Relaxed structures from a DFT study of TiCpCl2 adsorbed on Si-terminated C49-TiSi2(021) (axes a < c < b)

They can include metastable forms and reference structures, such as a clean host or a free molecule. Learned potentials proposed many of the starting structures, and made any amorphous part.

A slab (C5Cl2H5Si60Ti31), relaxed in rev-vdW-DF2 with the first 50 atoms held:
103
Lattice="11.7086 0 0 -1.6479 11.592 0 0 0 27.5" pbc="T T F"
Si 1.822 2.099 6
Si 10.859 4.418 6
Si 8.188 6.736 6
Si 5.517 9.055 6
Si 2.845 11.373 6
Si 8.806 2.053 6.371
Si 6.135 4.371 6.371
Si 3.464 6.689 6.371
Si 0.793 9.008 6.371
Si 9.83 11.326 6.371
Ti 7.108 0.096 7.026
Ti 4.437 2.414 7.026
Ti 1.766 4.732 7.026
Ti -0.906 7.051 7.026
Ti 8.132 9.369 7.026
Ti 11.299 2.226 7.299
Ti 8.627 4.544 7.299
Ti 5.956 6.863 7.299
Ti 3.285 9.181 7.299
Ti 0.614 11.499 7.299
Si 9.6 0.269 7.954
Si 6.929 2.587 7.954
Si 4.258 4.906 7.954
Si 1.586 7.224 7.954
Si -1.085 9.543 7.954
Si 4.876 0.222 8.325
Si 2.205 2.541 8.325
Si -0.466 4.859 8.325
Si 8.571 7.177 8.325
Si 5.9 9.496 8.325
Si 0.732 0.844 9.162
Si 9.77 3.162 9.162
Si 7.098 5.481 9.162
Si 4.427 7.799 9.162
Si 1.756 10.117 9.162
Si 7.717 0.797 9.533
Si 5.045 3.115 9.533
Si 2.374 5.434 9.533
Si -0.297 7.752 9.533
Si 8.74 10.07 9.533
Ti 3.347 1.158 10.188
Ti 0.676 3.477 10.188
Ti 9.713 5.795 10.188
Ti 7.042 8.114 10.188
Ti 4.371 10.432 10.188
Ti 10.209 0.97 10.46
Ti 7.538 3.289 10.46
Ti 4.866 5.607 10.46
Ti 2.195 7.926 10.46
Ti -0.476 10.244 10.46
Si 5.837 1.342 11.144
Si 9.543 8.286 11.142
Si 6.865 10.608 11.133
Si 3.174 3.666 11.185
Si 0.512 5.976 11.182
Si 1.131 1.302 11.489
Si 10.167 3.62 11.489
Si 7.5 5.947 11.489
Si 4.827 8.26 11.495
Si 2.161 10.583 11.49
Si 8.691 1.93 12.306
Si 6.002 4.26 12.328
Si 3.356 6.564 12.34
Si 0.702 8.863 12.326
Si 9.724 11.192 12.3
Si 7.624 8.783 12.809
Si 4.953 11.104 12.809
Si 3.916 1.852 12.871
Si 1.25 4.141 12.896
Si 10.318 6.457 12.864
Ti 11.218 2.132 13.284
Ti 8.56 4.486 13.285
Ti 5.934 6.804 13.3
Ti 3.231 9.152 13.301
Ti 0.565 11.428 13.287
Ti 6.461 2.062 13.617
Ti 10.17 9.001 13.614
Ti 7.492 11.329 13.607
Ti 3.777 4.405 13.789
Ti 1.158 6.683 13.78
Si 1.964 2.224 14.34
Si 10.952 4.579 14.335
Si 4.805 0.12 14.368
Si 8.48 7.089 14.365
Si 5.823 9.408 14.372
Si 8.879 2.171 14.611
Si 6.288 4.502 14.622
Si 3.688 6.947 14.616
Si 0.901 9.181 14.62
Si 9.94 11.402 14.602
Ti 1.111 4.009 16.039
Cl 3.528 4.262 16.294
Cl 1.056 6.433 16.283
H 10.997 1.562 16.534
C -0.199 2.332 17.101
H 9.971 3.957 17.217
H 1.803 1.411 17.492
C 10.967 3.593 17.461
C 1.119 2.247 17.616
C 0.237 4.277 18.231
C 1.383 3.452 18.323
H 0.133 5.272 18.652
H 2.313 3.708 18.822

A slab (C5Cl2H5Si60Ti31), relaxed in rev-vdW-DF2 with the first 50 atoms held:
103
Lattice="11.7086 0 0 -1.6479 11.592 0 0 0 27.5" pbc="T T F"
Si 1.822 2.099 6
Si 10.859 4.418 6
Si 8.188 6.736 6
Si 5.517 9.055 6
Si 2.845 11.373 6
Si 8.806 2.053 6.371
Si 6.135 4.371 6.371
Si 3.464 6.689 6.371
Si 0.793 9.008 6.371
Si 9.83 11.326 6.371
Ti 7.108 0.096 7.026
Ti 4.437 2.414 7.026
Ti 1.766 4.732 7.026
Ti -0.906 7.051 7.026
Ti 8.132 9.369 7.026
Ti 11.299 2.226 7.299
Ti 8.627 4.544 7.299
Ti 5.956 6.863 7.299
Ti 3.285 9.181 7.299
Ti 0.614 11.499 7.299
Si 9.6 0.269 7.954
Si 6.929 2.587 7.954
Si 4.258 4.906 7.954
Si 1.586 7.224 7.954
Si -1.085 9.543 7.954
Si 4.876 0.222 8.325
Si 2.205 2.541 8.325
Si -0.466 4.859 8.325
Si 8.571 7.177 8.325
Si 5.9 9.496 8.325
Si 0.732 0.844 9.162
Si 9.77 3.162 9.162
Si 7.098 5.481 9.162
Si 4.427 7.799 9.162
Si 1.756 10.117 9.162
Si 7.717 0.797 9.533
Si 5.045 3.115 9.533
Si 2.374 5.434 9.533
Si -0.297 7.752 9.533
Si 8.74 10.07 9.533
Ti 3.347 1.158 10.188
Ti 0.676 3.477 10.188
Ti 9.713 5.795 10.188
Ti 7.042 8.114 10.188
Ti 4.371 10.432 10.188
Ti 10.209 0.97 10.46
Ti 7.538 3.289 10.46
Ti 4.866 5.607 10.46
Ti 2.195 7.926 10.46
Ti -0.476 10.244 10.46
Si 5.857 1.352 11.136
Si 3.189 3.657 11.138
Si 0.507 5.97 11.138
Si 9.534 8.297 11.138
Si 6.866 10.627 11.137
Si 1.152 1.293 11.476
Si 10.17 3.601 11.476
Si 7.476 5.939 11.476
Si 4.813 8.278 11.476
Si 2.166 10.591 11.512
Si 3.371 6.55 12.318
Si 0.694 8.895 12.321
Si 9.705 11.214 12.318
Si 8.758 2.012 12.55
Si 6.102 4.318 12.551
Si 3.912 1.801 12.744
Si 4.927 11.082 12.744
Si 1.286 4.142 12.792
Si 10.318 6.492 12.788
Si 7.614 8.812 12.791
Ti 11.358 2.159 13.274
Ti 8.665 4.588 13.259
Ti 5.882 6.912 13.275
Ti 3.236 9.094 13.319
Ti 0.534 11.439 13.319
Ti 3.798 4.31 13.642
Ti 1.147 6.699 13.613
Ti 10.165 9.034 13.613
Ti 7.428 11.321 13.64
Ti 6.395 1.971 13.664
Si 4.693 0.01 14.246
Si 2.119 2.398 14.293
Si 5.771 9.391 14.292
Si -0.478 4.804 14.385
Si 8.515 7.159 14.38
Si 3.588 6.732 14.628
Si 0.874 9.102 14.638
Si 9.855 11.455 14.629
Si 9.762 2.995 14.966
Si 6.934 5.445 14.967
Cl 7.71 0.993 15.604
Cl 5.243 3.133 15.607
Ti 7.647 3.407 16.244
H 9.197 5.795 17.386
C 8.68 4.908 17.748
H 10.315 3.38 17.826
C 9.264 3.626 17.944
C 7.301 4.828 18.093
H 6.589 5.649 18.066
C 8.238 2.748 18.392
C 7.03 3.492 18.486
H 8.357 1.69 18.614
H 6.059 3.099 18.78

A slab (C5Cl2H5Si60Ti31), relaxed in rev-vdW-DF2 with the first 50 atoms held:
103
Lattice="11.7086 0 0 -1.6479 11.592 0 0 0 27.5" pbc="T T F"
Si 1.822 2.099 6
Si 10.859 4.418 6
Si 8.188 6.736 6
Si 5.517 9.055 6
Si 2.845 11.373 6
Si 8.806 2.053 6.371
Si 6.135 4.371 6.371
Si 3.464 6.689 6.371
Si 0.793 9.008 6.371
Si 9.83 11.326 6.371
Ti 7.108 0.096 7.026
Ti 4.437 2.414 7.026
Ti 1.766 4.732 7.026
Ti -0.906 7.051 7.026
Ti 8.132 9.369 7.026
Ti 11.299 2.226 7.299
Ti 8.627 4.544 7.299
Ti 5.956 6.863 7.299
Ti 3.285 9.181 7.299
Ti 0.614 11.499 7.299
Si 9.6 0.269 7.954
Si 6.929 2.587 7.954
Si 4.258 4.906 7.954
Si 1.586 7.224 7.954
Si -1.085 9.543 7.954
Si 4.876 0.222 8.325
Si 2.205 2.541 8.325
Si -0.466 4.859 8.325
Si 8.571 7.177 8.325
Si 5.9 9.496 8.325
Si 0.732 0.844 9.162
Si 9.77 3.162 9.162
Si 7.098 5.481 9.162
Si 4.427 7.799 9.162
Si 1.756 10.117 9.162
Si 7.717 0.797 9.533
Si 5.045 3.115 9.533
Si 2.374 5.434 9.533
Si -0.297 7.752 9.533
Si 8.74 10.07 9.533
Ti 3.347 1.158 10.188
Ti 0.676 3.477 10.188
Ti 9.713 5.795 10.188
Ti 7.042 8.114 10.188
Ti 4.371 10.432 10.188
Ti 10.209 0.97 10.46
Ti 7.538 3.289 10.46
Ti 4.866 5.607 10.46
Ti 2.195 7.926 10.46
Ti -0.476 10.244 10.46
Si 5.843 1.354 11.138
Si 3.186 3.671 11.136
Si 0.518 5.975 11.138
Si 9.544 8.289 11.139
Si 6.863 10.616 11.139
Si 1.143 1.317 11.512
Si 10.19 3.611 11.476
Si 7.499 5.919 11.476
Si 4.805 8.258 11.476
Si 2.141 10.597 11.476
Si 8.681 1.94 12.318
Si 0.699 8.868 12.318
Si 9.732 11.213 12.321
Si 6.087 4.33 12.55
Si 3.431 6.636 12.55
Si 3.903 1.808 12.744
Si 1.241 4.119 12.744
Si 10.324 6.46 12.791
Si 7.646 8.81 12.789
Si 4.943 11.13 12.792
Ti 11.219 2.165 13.319
Ti 8.688 4.477 13.274
Ti 5.994 6.906 13.258
Ti 3.21 9.231 13.274
Ti 0.564 11.412 13.319
Ti 6.404 2.048 13.642
Ti 1.126 6.629 13.641
Ti 10.184 9.017 13.613
Ti 7.494 11.352 13.613
Ti 3.723 4.29 13.664
Si 2.021 2.329 14.246
Si 4.747 0.118 14.293
Si -0.551 4.716 14.293
Si 8.56 7.119 14.382
Si 5.844 9.476 14.384
Si 8.832 2.181 14.629
Si 0.917 9.051 14.629
Si 9.912 11.42 14.638
Si 7.087 5.311 14.965
Si 4.261 7.765 14.965
Cl 5.037 3.313 15.606
Cl 2.571 5.454 15.605
Ti 4.974 5.732 16.244
H 6.926 7.821 17.354
C 6.22 7.084 17.731
H 4.322 8.262 17.907
H 7.491 5.254 17.97
C 6.513 5.724 18.03
C 4.839 7.311 17.99
C 4.274 6.082 18.429
C 5.308 5.104 18.454
H 5.192 4.059 18.733
H 3.231 5.917 18.689

A slab (C5Cl2H5Si60Ti31), relaxed in rev-vdW-DF2 with the first 50 atoms held:
103
Lattice="11.7086 0 0 -1.6479 11.592 0 0 0 27.5" pbc="T T F"
Si 1.822 2.099 6
Si 10.859 4.418 6
Si 8.188 6.736 6
Si 5.517 9.055 6
Si 2.845 11.373 6
Si 8.806 2.053 6.371
Si 6.135 4.371 6.371
Si 3.464 6.689 6.371
Si 0.793 9.008 6.371
Si 9.83 11.326 6.371
Ti 7.108 0.096 7.026
Ti 4.437 2.414 7.026
Ti 1.766 4.732 7.026
Ti -0.906 7.051 7.026
Ti 8.132 9.369 7.026
Ti 11.299 2.226 7.299
Ti 8.627 4.544 7.299
Ti 5.956 6.863 7.299
Ti 3.285 9.181 7.299
Ti 0.614 11.499 7.299
Si 9.6 0.269 7.954
Si 6.929 2.587 7.954
Si 4.258 4.906 7.954
Si 1.586 7.224 7.954
Si -1.085 9.543 7.954
Si 4.876 0.222 8.325
Si 2.205 2.541 8.325
Si -0.466 4.859 8.325
Si 8.571 7.177 8.325
Si 5.9 9.496 8.325
Si 0.732 0.844 9.162
Si 9.77 3.162 9.162
Si 7.098 5.481 9.162
Si 4.427 7.799 9.162
Si 1.756 10.117 9.162
Si 7.717 0.797 9.533
Si 5.045 3.115 9.533
Si 2.374 5.434 9.533
Si -0.297 7.752 9.533
Si 8.74 10.07 9.533
Ti 3.347 1.158 10.188
Ti 0.676 3.477 10.188
Ti 9.713 5.795 10.188
Ti 7.042 8.114 10.188
Ti 4.371 10.432 10.188
Ti 10.209 0.97 10.46
Ti 7.538 3.289 10.46
Ti 4.866 5.607 10.46
Ti 2.195 7.926 10.46
Ti -0.476 10.244 10.46
Si 5.843 1.354 11.138
Si 3.186 3.67 11.136
Si 0.518 5.975 11.137
Si 9.544 8.289 11.138
Si 6.863 10.616 11.139
Si 1.143 1.317 11.512
Si 10.19 3.611 11.476
Si 7.499 5.919 11.476
Si 4.805 8.258 11.476
Si 2.142 10.597 11.476
Si 8.681 1.941 12.318
Si 0.7 8.868 12.318
Si 9.732 11.213 12.321
Si 3.431 6.636 12.55
Si 6.087 4.33 12.551
Si 3.903 1.808 12.744
Si 1.241 4.119 12.744
Si 10.324 6.46 12.791
Si 7.646 8.81 12.788
Si 4.943 11.129 12.792
Ti 11.219 2.165 13.319
Ti 8.687 4.477 13.275
Ti 5.994 6.906 13.259
Ti 3.21 9.231 13.274
Ti 0.564 11.412 13.319
Ti 6.404 2.048 13.642
Ti 1.126 6.629 13.64
Ti 10.184 9.017 13.613
Ti 7.494 11.352 13.613
Ti 3.723 4.29 13.664
Si 2.021 2.329 14.246
Si 4.747 0.117 14.293
Si -0.552 4.716 14.292
Si 8.56 7.119 14.381
Si 5.847 9.476 14.385
Si 8.832 2.181 14.628
Si 0.917 9.051 14.629
Si 9.912 11.42 14.638
Si 7.087 5.312 14.967
Si 4.262 7.768 14.967
Cl 5.036 3.313 15.606
Cl 2.569 5.455 15.604
Ti 4.969 5.731 16.244
H 7.076 7.65 17.381
C 6.291 6.99 17.745
H 4.511 8.347 17.847
H 7.372 5.05 18.045
C 4.931 7.35 17.956
C 6.444 5.615 18.079
C 4.239 6.189 18.4
C 5.175 5.121 18.479
H 3.178 6.129 18.631
H 4.952 4.096 18.769

A slab (C5Cl2H5Si60Ti31), relaxed in rev-vdW-DF2 with the first 50 atoms held:
103
Lattice="11.7086 0 0 -1.6479 11.592 0 0 0 27.5" pbc="T T F"
Si 1.822 2.099 6
Si 10.859 4.418 6
Si 8.188 6.736 6
Si 5.517 9.055 6
Si 2.845 11.373 6
Si 8.806 2.053 6.371
Si 6.135 4.371 6.371
Si 3.464 6.689 6.371
Si 0.793 9.008 6.371
Si 9.83 11.326 6.371
Ti 7.108 0.096 7.026
Ti 4.437 2.414 7.026
Ti 1.766 4.732 7.026
Ti -0.906 7.051 7.026
Ti 8.132 9.369 7.026
Ti 11.299 2.226 7.299
Ti 8.627 4.544 7.299
Ti 5.956 6.863 7.299
Ti 3.285 9.181 7.299
Ti 0.614 11.499 7.299
Si 9.6 0.269 7.954
Si 6.929 2.587 7.954
Si 4.258 4.906 7.954
Si 1.586 7.224 7.954
Si -1.085 9.543 7.954
Si 4.876 0.222 8.325
Si 2.205 2.541 8.325
Si -0.466 4.859 8.325
Si 8.571 7.177 8.325
Si 5.9 9.496 8.325
Si 0.732 0.844 9.162
Si 9.77 3.162 9.162
Si 7.098 5.481 9.162
Si 4.427 7.799 9.162
Si 1.756 10.117 9.162
Si 7.717 0.797 9.533
Si 5.045 3.115 9.533
Si 2.374 5.434 9.533
Si -0.297 7.752 9.533
Si 8.74 10.07 9.533
Ti 3.347 1.158 10.188
Ti 0.676 3.477 10.188
Ti 9.713 5.795 10.188
Ti 7.042 8.114 10.188
Ti 4.371 10.432 10.188
Ti 10.209 0.97 10.46
Ti 7.538 3.289 10.46
Ti 4.866 5.607 10.46
Ti 2.195 7.926 10.46
Ti -0.476 10.244 10.46
Si 5.844 1.338 11.139
Si 3.168 3.661 11.132
Si 0.496 5.986 11.138
Si 9.549 8.292 11.14
Si 6.866 10.611 11.129
Si 1.127 1.31 11.497
Si 10.186 3.639 11.509
Si 7.51 5.965 11.512
Si 4.847 8.258 11.484
Si 2.146 10.566 11.504
Si 8.717 1.941 12.312
Si 6.034 4.276 12.322
Si 3.347 6.587 12.328
Si 9.744 11.179 12.349
Si 0.746 8.952 12.502
Si 3.918 1.856 12.787
Si 1.246 4.158 12.784
Si 10.264 6.433 12.776
Si 7.624 8.781 12.786
Si 4.961 11.11 12.805
Ti 11.258 2.175 13.324
Ti 8.564 4.473 13.32
Ti 5.887 6.82 13.323
Ti 3.334 9.12 13.317
Ti 0.557 11.524 13.353
Ti 6.479 2.08 13.594
Ti 3.781 4.393 13.612
Ti 1.068 6.666 13.625
Ti 10.133 8.943 13.627
Ti 7.505 11.335 13.582
Si 2.102 2.494 14.341
Si -0.577 4.704 14.311
Si 8.413 7.042 14.307
Si 5.861 9.419 14.338
Si 4.87 0.258 14.41
Si 8.897 2.143 14.629
Si 6.205 4.485 14.637
Si 3.493 6.832 14.641
Si 9.959 11.421 14.684
Si 1.817 10.067 15.056
Cl -0.255 7.929 15.581
Ti -0.52 10.174 16.454
H 8.108 9.819 16.64
C 8.962 9.987 17.292
Cl 1.786 10.323 17.339
H 10.738 0.637 17.391
C 9.495 11.259 17.668
H 9.586 7.912 17.821
C 9.729 8.984 17.935
C -1.111 11.021 18.532
C -0.97 9.614 18.699
H 1.179 0.189 18.972
H -0.2 9.113 19.279
